Relaxed structures: Fm-3m Na2S(110) on F-43m BeSe(110)

2 cells of Na2S(110) on 3 of BeSe(110), with [001] along [1-1-2]; the film is strained by −2.5% and −2.5% in the plane and +1.7% along its normal. The learned potential PET-MAD placed the film on the substrate, for up to three pairs of terminations. DFT then relaxed up to 6 Å on each side of the interface, with the rest of the substrate held and the rest of the film rigid, and the same atoms of each slab alone.

The interface (30 Be, 32 Na, 16 S and 30 Se atoms), relaxed in r2SCAN+rVV10:
108
Lattice="3.6455 5.1555 0 -7.291 5.1555 0 0 0 50.4" pbc="T T F"
Se 0.002 1.208 7.6
Se -3.643 6.363 7.6
Se 0.002 6.363 7.6
Be -1.821 2.209 8.148
Be -5.466 7.365 8.148
Be -1.821 7.365 8.148
Be 0.003 0.011 9.478
Se -5.467 3.871 9.54
Se -1.821 3.871 9.54
Se 1.824 3.871 9.54
Be -3.643 5.167 9.478
Be 0.003 5.167 9.478
Se 0.001 1.28 11.347
Se -3.645 6.436 11.347
Se 0.001 6.436 11.347
Be -1.821 2.573 11.369
Be -5.467 7.729 11.369
Be -1.821 7.729 11.369
Be 0 0 13.168
Se -5.468 3.867 13.168
Se -1.823 3.867 13.168
Se 1.823 3.867 13.168
Be -3.646 5.155 13.168
Be 0 5.155 13.168
Se 0 1.289 14.991
Be -1.823 2.578 14.991
Be 1.823 2.578 14.991
Se -3.646 6.444 14.991
Se 0 6.444 14.991
Be -1.823 7.733 14.991
Be 0 0 16.814
Se -5.468 3.867 16.814
Se -1.823 3.867 16.814
Se 1.823 3.867 16.814
Be -3.646 5.155 16.814
Be 0 5.155 16.814
Se 0 1.289 18.637
Be -1.823 2.578 18.637
Be 1.823 2.578 18.637
Se -3.646 6.444 18.637
Se 0 6.444 18.637
Be -1.823 7.733 18.637
Se -5.465 3.868 20.443
Se -1.824 3.857 20.438
Be -0.003 5.128 20.397
Se 1.82 3.881 20.457
Be -7.271 5.157 20.495
Be -3.668 5.179 20.481
Be -1.764 2.519 22.217
Se -0.001 6.468 22.207
Be -5.444 7.713 22.233
Be -1.91 7.691 22.208
Se -3.681 6.433 22.283
Se 0.043 1.234 22.401
Be 0.016 4.827 23.551
Se -1.796 3.822 24.003
Se -1.915 8.739 24.143
Se 1.792 3.88 24.247
Be -3.61 10.253 24.413
Na -4.586 6.373 25.013
Be -3.623 3.505 25.073
S 0.286 0.665 26.375
Na -0.589 3.199 26.474
Na 1.226 5.743 26.52
Na -2.407 8.446 26.864
S -3.371 3.089 26.952
Na 1.283 1.861 28.779
S 0.299 4.471 28.854
Na -2.488 4.601 28.928
Na 3.005 4.564 28.964
S -3.341 7.165 29.011
Na -0.631 7.015 29.112
S 0.324 0.69 31.266
S -3.322 3.267 31.266
Na -0.576 3.284 31.266
Na 1.221 5.828 31.265
Na -4.221 5.861 31.266
Na -2.424 8.405 31.265
Na 1.221 1.961 33.592
Na -2.424 4.539 33.592
S 0.323 4.556 33.593
Na 3.07 4.572 33.593
S -3.322 7.134 33.593
Na -0.576 7.15 33.593
S 0.324 0.69 35.92
S -3.322 3.267 35.92
Na -0.576 3.284 35.92
Na 1.221 5.828 35.92
Na -4.221 5.861 35.92
Na -2.424 8.405 35.92
Na 1.221 1.961 38.247
Na -2.424 4.539 38.247
S 0.323 4.556 38.248
Na 3.07 4.572 38.247
S -3.322 7.134 38.248
Na -0.576 7.15 38.247
Na -0.569 3.291 40.549
Na 1.216 5.819 40.55
Na -4.214 5.869 40.549
Na -2.429 8.397 40.55
S 0.324 0.69 40.619
S -3.321 3.268 40.619
Na 3.002 4.474 42.842
S 0.325 4.554 42.829
S -3.32 7.131 42.829
Na -0.643 7.051 42.842
Na 1.287 2.05 42.85
Na -2.358 4.628 42.85

The strained slab of Fm-3m Na2S(110) alone (32 Na and 16 S atoms), relaxed in r2SCAN+rVV10:
48
Lattice="3.6455 5.1555 0 -7.291 5.1555 0 0 0 30.24" pbc="T T F"
S 0.33 0.681 7.05
Na -0.641 3.178 7.041
S -3.317 3.259 7.05
Na -4.287 5.756 7.039
Na 1.293 5.911 7.026
Na -2.352 8.488 7.03
Na 1.223 1.95 9.33
Na -2.424 4.528 9.328
S 0.328 4.551 9.257
Na 3.08 4.57 9.325
S -3.317 7.13 9.259
Na -0.565 7.151 9.325
S 0.326 0.684 11.629
S -3.319 3.262 11.629
Na -0.573 3.278 11.629
Na 1.224 5.822 11.629
Na -4.218 5.856 11.629
Na -2.421 8.4 11.629
Na 1.224 1.956 13.956
Na -2.421 4.533 13.956
S 0.326 4.551 13.957
Na 3.073 4.567 13.957
S -3.319 7.129 13.957
Na -0.573 7.145 13.957
S 0.326 0.684 16.284
S -3.319 3.262 16.284
Na -0.573 3.278 16.284
Na 1.224 5.822 16.283
Na -4.218 5.856 16.284
Na -2.421 8.4 16.283
Na 1.224 1.956 18.611
Na -2.421 4.533 18.611
S 0.326 4.551 18.611
Na 3.073 4.567 18.611
S -3.319 7.129 18.611
Na -0.573 7.145 18.611
Na -0.566 3.286 20.913
Na 1.219 5.814 20.914
Na -4.211 5.863 20.913
Na -2.426 8.392 20.914
S 0.327 0.685 20.983
S -3.318 3.263 20.983
Na 1.29 2.045 23.214
S 0.328 4.548 23.193
Na 3.005 4.468 23.205
Na -2.355 4.623 23.214
Na -0.64 7.046 23.205
S -3.317 7.126 23.193
